Relaxed structures from a DFT study of the gas-phase ligand exchange SiH3N(CH3)2 + Zn(C2H5)2 → SiH3CH2CH3 + Zn(N(CH3)2)(C2H5)

They can include metastable forms and fragments. Learned potentials proposed many of the starting structures.

A free molecule (4 C, 11 H, 1 N and 1 Zn atoms, singlet), relaxed in ωB97X-D3(BJ):
17
pbc="F F F"
Zn 0.135 0.124 0.48
C 1.448 -0.327 1.835
H 0.91 -0.641 2.747
H 1.977 0.602 2.115
C 2.464 -1.405 1.427
H 1.973 -2.361 1.179
H 3.048 -1.106 0.54
H 3.188 -1.616 2.234
C -1.119 1.805 -1.5
H -2.068 2.358 -1.336
H -1.012 1.669 -2.596
H -0.298 2.464 -1.172
N -1.094 0.546 -0.79
C -2.16 -0.339 -1.202
H -2.122 -1.293 -0.65
H -2.105 -0.584 -2.284
H -3.163 0.103 -1.024

The reactants' complex (6 C, 19 H, 1 N, 1 Si and 1 Zn atoms, singlet), relaxed in ωB97X-D3(BJ):
28
pbc="F F F"
C 1.585 -0.426 1.394
H 2.227 -0.255 2.278
H 1.112 -1.414 1.49
H 2.231 -0.439 0.5
N 0.557 0.61 1.247
C 1.154 1.943 1.095
H 1.814 1.962 0.216
H 0.362 2.692 0.938
H 1.74 2.233 1.987
Si -0.719 0.57 2.451
H -0.203 1.106 3.745
H -1.156 -0.827 2.65
H -1.818 1.445 1.98
Zn -0.47 0.015 -0.771
C 0.715 0.926 -2.071
H 1.774 0.717 -1.822
H 0.607 2.021 -1.954
C 0.453 0.543 -3.536
H 0.593 -0.538 -3.707
H -0.583 0.775 -3.838
H 1.119 1.069 -4.245
C -1.974 -1.177 -0.262
H -2.644 -1.229 -1.14
H -2.596 -0.741 0.54
C -1.557 -2.605 0.128
H -0.968 -3.092 -0.667
H -2.422 -3.263 0.333
H -0.932 -2.621 1.038
